Relaxed point defects in Hf3Li4Zn8Mg24O40 (P1)

Each is one defect in a periodic cell, named by the atoms that it adds and removes. Nearby atoms may have rearranged, and its site needn't be the most stable one. Unless it was free, the lattice is the bulk crystal's, which may come from another functional.

One O vacancy (Hf3Li4Mg24O39Zn8, charge +2), loosely relaxed in r2SCAN:
78
Lattice="0.5294 -9.0355 0.0228 -9.0602 0.0268 0.0218 -1.9877 -1.0879 -9.2492" pbc="T T T"
Hf -7.931 -8.435 -9.085
O -4.982 -4.76 -9.092
O -2.452 -3.138 -8.862
Mg -5.467 -6.729 -8.743
Mg -2.995 -5.079 -8.572
O -9.036 -1.39 -8.598
O -6.028 -8.765 -8.398
Mg -9.484 -3.566 -8.326
O -3.448 -7.203 -8.162
Li -6.922 -1.995 -8.069
O -10.031 -5.568 -7.873
Mg -4.075 -9.325 -7.757
O -7.546 -3.916 -7.647
Hf -1.548 -7.517 -7.527
O -4.946 -2.266 -7.463
Mg -7.97 -5.843 -7.26
O -1.9 -9.595 -7.212
Mg -5.523 -4.25 -7.107
O -8.553 -8.019 -7.044
Mg -3.057 -2.705 -6.839
O -6.013 -6.34 -6.734
O -3.495 -4.71 -6.525
Hf -9.537 -1.035 -6.518
Mg -6.436 -8.351 -6.284
O -10.035 -2.972 -6.302
Mg -4.055 -6.697 -6.089
O -7.61 -1.336 -5.994
O -4.517 -8.743 -5.834
Zn -1.457 -5.071 -5.798
O -2.02 -7.126 -5.628
Mg -7.938 -3.458 -5.617
Zn -5.419 -1.783 -5.428
O -8.51 -5.419 -5.304
Li -2.588 -9.197 -5.082
O -5.995 -3.844 -5.097
Li -9.007 -7.408 -4.78
O -3.451 -2.253 -4.836
Mg -6.538 -5.886 -4.702
O -9.986 -0.599 -4.624
Mg -4.002 -4.225 -4.495
O -6.945 -7.926 -4.344
Mg -1.529 -2.599 -4.156
O -4.501 -6.265 -4.15
O -1.987 -4.611 -3.868
Mg -7.972 -0.905 -3.949
Mg -4.95 -8.314 -3.812
O -8.558 -2.95 -3.658
Zn -2.468 -6.706 -3.541
O -5.997 -1.289 -3.431
Mg -9.022 -4.995 -3.264
O -3.011 -8.692 -3.149
Zn -6.528 -3.38 -3.041
O -0.465 -7.053 -2.895
Mg -3.995 -1.703 -2.862
Zn -0.996 -9.09 -2.672
O -7.01 -5.447 -2.731
Mg -7.56 -7.436 -2.454
O -4.47 -3.731 -2.473
Zn -4.99 -5.691 -2.201
O -1.987 -2.1 -2.215
O -8.493 -0.437 -2.008
Mg -2.506 -4.158 -1.86
O -5.524 -7.893 -1.721
Mg -9.038 -2.518 -1.641
O -3.02 -6.191 -1.459
Mg -6.471 -0.931 -1.443
O -0.542 -4.541 -1.289
Mg -3.41 -8.263 -1.196
Mg -1.005 -6.559 -1.004
O -7.039 -2.827 -1.031
O -4.495 -1.205 -0.874
Li -7.545 -4.816 -0.837
O -1.508 -8.586 -0.495
Zn -5.028 -3.203 -0.443
O -8 -6.978 -0.253
Mg -2.555 -1.626 -0.24
Zn -0.097 -0.098 -0.131
O -5.5 -5.382 0

One O vacancy (Hf3Li4Mg24O39Zn8), loosely relaxed in r2SCAN:
78
Lattice="0.5294 -9.0355 0.0228 -9.0602 0.0268 0.0218 -1.9877 -1.0879 -9.2492" pbc="T T T"
O -4.962 -4.777 -9.092
Hf -8.075 -8.5 -8.982
O -2.454 -3.134 -8.865
Mg -5.486 -6.771 -8.739
Mg -2.959 -5.127 -8.551
O -8.846 -1.565 -8.622
O -6.04 -8.776 -8.383
Mg -9.467 -3.585 -8.319
O -3.44 -7.233 -8.174
Li -6.945 -1.995 -8.07
O -10.022 -5.59 -7.869
Mg -4.089 -9.326 -7.728
Hf -1.464 -7.669 -7.592
O -7.527 -3.954 -7.646
O -4.978 -2.286 -7.468
Mg -7.964 -5.867 -7.241
Mg -5.521 -4.264 -7.11
O -2.105 -9.658 -7.031
O -8.39 -7.857 -6.869
Mg -3.072 -2.685 -6.819
O -5.963 -6.316 -6.719
Hf -9.59 -0.965 -6.654
O -3.502 -4.705 -6.525
Mg -6.456 -8.335 -6.272
O -10.051 -2.959 -6.324
Mg -4.003 -6.721 -6.107
O -7.625 -1.323 -5.999
O -4.551 -8.74 -5.797
Zn -1.45 -5.118 -5.846
O -1.996 -7.146 -5.655
Mg -7.968 -3.407 -5.643
Zn -5.448 -1.777 -5.429
O -8.496 -5.37 -5.289
Li -2.585 -9.197 -5.119
O -6.004 -3.83 -5.099
Li -8.997 -7.422 -4.841
O -3.478 -2.278 -4.804
Mg -6.528 -5.87 -4.705
O -9.988 -0.577 -4.659
Mg -4.003 -4.238 -4.484
O -6.933 -7.907 -4.305
Mg -1.515 -2.569 -4.21
O -4.487 -6.262 -4.143
Mg -8.007 -0.884 -3.982
O -1.987 -4.598 -3.889
Mg -4.964 -8.304 -3.784
O -8.565 -2.924 -3.659
Zn -2.455 -6.714 -3.575
O -6.012 -1.289 -3.415
Mg -9.031 -4.972 -3.287
O -3.024 -8.69 -3.131
Zn -6.532 -3.375 -3.046
O -0.476 -7.037 -2.921
Mg -3.989 -1.706 -2.863
O -7.008 -5.415 -2.763
Zn -0.992 -9.082 -2.695
O -4.465 -3.75 -2.462
Mg -7.563 -7.404 -2.43
O -1.985 -2.101 -2.234
Zn -5.016 -5.724 -2.131
O -8.504 -0.426 -1.987
Mg -2.504 -4.16 -1.865
O -5.551 -7.898 -1.687
Mg -9.044 -2.498 -1.641
O -3.013 -6.195 -1.462
Mg -6.46 -0.935 -1.416
O -0.559 -4.511 -1.31
Mg -3.454 -8.245 -1.158
Mg -1.002 -6.543 -1.01
O -7.038 -2.849 -1.043
O -4.463 -1.228 -0.897
Li -7.539 -4.843 -0.832
O -1.502 -8.59 -0.489
O -8.033 -6.786 -0.435
Zn -5.019 -3.23 -0.432
Mg -2.537 -1.626 -0.242
Zn -0.071 -0.053 -0.076
O -5.502 -5.412 0.004

One O vacancy (Hf3Li4Mg24O39Zn8, charge -2, atomic moments summing to 1.6 μB), loosely relaxed in r2SCAN:
78
Lattice="0.5294 -9.0355 0.0228 -9.0602 0.0268 0.0218 -1.9877 -1.0879 -9.2492" pbc="T T T"
O -4.963 -4.783 -9.101
Hf -8.112 -8.518 -9.002
O -2.471 -3.166 -8.874
Mg -5.485 -6.791 -8.744
O -8.669 -1.591 -8.558
Mg -2.935 -5.16 -8.538
O -5.998 -8.78 -8.408
Mg -9.461 -3.553 -8.292
O -3.482 -7.225 -8.172
Li -6.9 -1.988 -8.039
O -10.021 -5.546 -7.843
Mg -4.07 -9.32 -7.729
Hf -1.445 -7.756 -7.581
O -7.511 -3.975 -7.639
O -4.986 -2.303 -7.477
Mg -7.987 -5.883 -7.273
Mg -5.518 -4.281 -7.114
O -2.23 -9.7 -6.904
O -8.338 -7.873 -6.949
Mg -3.074 -2.682 -6.814
O -5.97 -6.319 -6.722
Hf -9.655 -0.921 -6.677
O -3.531 -4.701 -6.52
Mg -6.47 -8.363 -6.303
O -10.067 -2.987 -6.293
Mg -4 -6.733 -6.127
O -7.599 -1.335 -5.953
Zn -1.446 -5.128 -5.873
O -4.583 -8.734 -5.782
Mg -7.987 -3.39 -5.66
O -2.023 -7.114 -5.616
Zn -5.472 -1.768 -5.441
O -8.487 -5.382 -5.293
Li -2.577 -9.184 -5.088
O -6.009 -3.834 -5.105
Li -9.027 -7.455 -4.85
O -3.507 -2.298 -4.781
Mg -6.538 -5.875 -4.726
O -10 -0.579 -4.617
Mg -4.006 -4.25 -4.491
O -6.947 -7.897 -4.312
O -4.501 -6.26 -4.152
Mg -1.519 -2.569 -4.232
Mg -8.021 -0.883 -3.998
O -1.986 -4.603 -3.893
Mg -4.977 -8.301 -3.787
O -8.57 -2.941 -3.657
Zn -2.45 -6.717 -3.575
O -6.013 -1.293 -3.402
Mg -9.027 -4.975 -3.293
O -3.032 -8.693 -3.133
Zn -6.537 -3.366 -3.058
O -0.462 -7.025 -2.911
Mg -3.993 -1.711 -2.863
O -7.001 -5.392 -2.795
Zn -0.98 -9.079 -2.66
O -4.468 -3.758 -2.477
Mg -7.556 -7.391 -2.413
O -1.993 -2.116 -2.243
Zn -5.022 -5.731 -2.124
O -8.51 -0.45 -2.04
Mg -2.503 -4.16 -1.872
O -5.518 -7.891 -1.736
Mg -9.051 -2.487 -1.636
O -2.986 -6.189 -1.486
Mg -6.458 -0.919 -1.393
O -0.567 -4.491 -1.328
Mg -3.457 -8.241 -1.151
Mg -0.964 -6.53 -0.984
O -7.042 -2.827 -1.036
O -4.447 -1.252 -0.913
Li -7.528 -4.791 -0.83
O -1.521 -8.605 -0.529
O -7.983 -6.593 -0.471
Zn -5.02 -3.238 -0.428
Mg -2.519 -1.632 -0.243
O -5.464 -5.383 -0.041
Zn -0.018 -0.008 -0.033

One O vacancy (Hf3Li4Mg24O39Zn8, charge -1, atomic moments summing to 0.8 μB), loosely relaxed in r2SCAN:
78
Lattice="0.5294 -9.0355 0.0228 -9.0602 0.0268 0.0218 -1.9877 -1.0879 -9.2492" pbc="T T T"
O -4.967 -4.78 -9.101
Hf -8.053 -8.459 -8.942
O -2.465 -3.162 -8.886
Mg -5.47 -6.773 -8.734
O -8.94 -1.531 -8.647
Mg -2.943 -5.167 -8.54
O -6.011 -8.796 -8.389
Mg -9.482 -3.559 -8.296
O -3.467 -7.238 -8.169
Li -6.956 -1.97 -8.052
O -10.005 -5.561 -7.869
Mg -4.072 -9.319 -7.755
O -7.526 -3.928 -7.646
Hf -1.408 -7.7 -7.53
O -4.978 -2.297 -7.476
O -2.124 -9.736 -7.196
Mg -7.963 -5.846 -7.244
Mg -5.515 -4.263 -7.111
O -8.272 -7.816 -6.886
Mg -3.051 -2.696 -6.838
O -5.947 -6.297 -6.72
Hf -9.611 -0.869 -6.634
O -3.501 -4.699 -6.523
Mg -6.432 -8.34 -6.272
O -10.056 -2.964 -6.298
Mg -3.987 -6.719 -6.126
O -7.593 -1.321 -5.982
Zn -1.442 -5.103 -5.861
O -4.525 -8.742 -5.799
Mg -7.99 -3.379 -5.651
O -2.018 -7.121 -5.602
Zn -5.468 -1.775 -5.448
O -8.489 -5.363 -5.284
Li -2.584 -9.194 -5.127
O -6.005 -3.829 -5.094
Li -9.019 -7.435 -4.844
O -3.487 -2.263 -4.818
Mg -6.53 -5.869 -4.706
O -10.009 -0.574 -4.605
Mg -3.998 -4.236 -4.491
O -6.921 -7.907 -4.298
Mg -1.516 -2.571 -4.23
O -4.493 -6.257 -4.146
Mg -8.009 -0.884 -3.982
O -1.985 -4.598 -3.883
Mg -4.96 -8.302 -3.779
O -8.566 -2.929 -3.65
Zn -2.45 -6.716 -3.573
O -6.014 -1.29 -3.412
Mg -9.028 -4.984 -3.286
O -3.036 -8.695 -3.124
Zn -6.536 -3.375 -3.042
O -0.47 -7.032 -2.911
Mg -3.999 -1.707 -2.865
O -7.013 -5.418 -2.75
Zn -1.008 -9.077 -2.675
O -4.47 -3.752 -2.475
Mg -7.552 -7.415 -2.413
O -1.998 -2.118 -2.236
Zn -5.014 -5.74 -2.133
O -8.511 -0.44 -1.994
Mg -2.503 -4.165 -1.869
O -5.531 -7.885 -1.7
Mg -9.049 -2.51 -1.64
O -3.004 -6.192 -1.466
Mg -6.476 -0.912 -1.414
O -0.547 -4.529 -1.308
Mg -3.471 -8.245 -1.155
Mg -0.99 -6.557 -0.979
O -7.045 -2.837 -1.041
O -4.483 -1.236 -0.89
Li -7.559 -4.842 -0.803
O -1.514 -8.616 -0.532
O -8.049 -6.891 -0.416
Zn -5.041 -3.236 -0.436
Mg -2.549 -1.644 -0.243
Zn -0.08 -0.075 -0.081
O -5.494 -5.37 -0.021

One O vacancy (Hf3Li4Mg24O39Zn8, charge +1, atomic moments summing to 0.8 μB), loosely relaxed in r2SCAN:
78
Lattice="0.5294 -9.0355 0.0228 -9.0602 0.0268 0.0218 -1.9877 -1.0879 -9.2492" pbc="T T T"
Hf -7.903 -8.417 -9.076
O -4.97 -4.77 -9.097
O -2.462 -3.167 -8.878
Mg -5.436 -6.735 -8.738
O -9.046 -1.364 -8.596
Mg -2.957 -5.134 -8.546
O -6.003 -8.772 -8.424
Mg -9.498 -3.559 -8.297
O -3.45 -7.222 -8.154
Li -6.933 -1.989 -8.036
O -10.024 -5.561 -7.856
Mg -4.056 -9.329 -7.758
O -7.547 -3.918 -7.653
Hf -1.486 -7.608 -7.463
O -4.977 -2.284 -7.471
O -2.04 -9.709 -7.25
Mg -7.983 -5.848 -7.26
O -8.407 -7.944 -7.062
Mg -5.527 -4.257 -7.109
Mg -3.061 -2.694 -6.847
O -5.997 -6.326 -6.735
O -3.506 -4.707 -6.52
Hf -9.596 -0.93 -6.535
Mg -6.451 -8.357 -6.29
O -10.045 -2.958 -6.29
Mg -4.041 -6.705 -6.106
O -7.608 -1.332 -5.984
O -4.531 -8.743 -5.826
Zn -1.454 -5.06 -5.837
O -2.022 -7.128 -5.598
Mg -7.975 -3.417 -5.638
Zn -5.455 -1.785 -5.443
O -8.504 -5.41 -5.293
Li -2.616 -9.213 -5.085
O -6.011 -3.842 -5.094
Li -8.994 -7.394 -4.769
O -3.47 -2.253 -4.831
Mg -6.54 -5.873 -4.705
O -9.996 -0.583 -4.605
Mg -4.003 -4.224 -4.504
O -6.948 -7.915 -4.336
O -4.503 -6.262 -4.154
Mg -1.527 -2.596 -4.186
Mg -7.981 -0.905 -3.966
O -1.986 -4.611 -3.877
Mg -4.957 -8.311 -3.814
O -8.563 -2.946 -3.65
Zn -2.455 -6.703 -3.542
O -6.006 -1.286 -3.425
Mg -9.024 -4.991 -3.267
O -3.022 -8.694 -3.148
Zn -6.537 -3.375 -3.044
O -0.455 -7.047 -2.875
Mg -4.001 -1.708 -2.867
Zn -1.002 -9.09 -2.662
O -7.011 -5.445 -2.722
O -4.469 -3.732 -2.48
Mg -7.557 -7.436 -2.44
Zn -4.985 -5.688 -2.202
O -1.993 -2.113 -2.226
O -8.49 -0.44 -2.012
Mg -2.498 -4.162 -1.863
O -5.516 -7.891 -1.725
Mg -9.044 -2.521 -1.638
O -3.009 -6.192 -1.466
Mg -6.479 -0.927 -1.436
O -0.535 -4.55 -1.291
Mg -3.408 -8.264 -1.198
Mg -0.99 -6.563 -0.97
O -7.043 -2.82 -1.02
O -4.499 -1.208 -0.881
Li -7.548 -4.803 -0.806
O -1.516 -8.605 -0.525
Zn -5.03 -3.205 -0.44
O -7.981 -6.992 -0.235
Mg -2.556 -1.646 -0.24
Zn -0.107 -0.114 -0.124
O -5.473 -5.367 -0.032
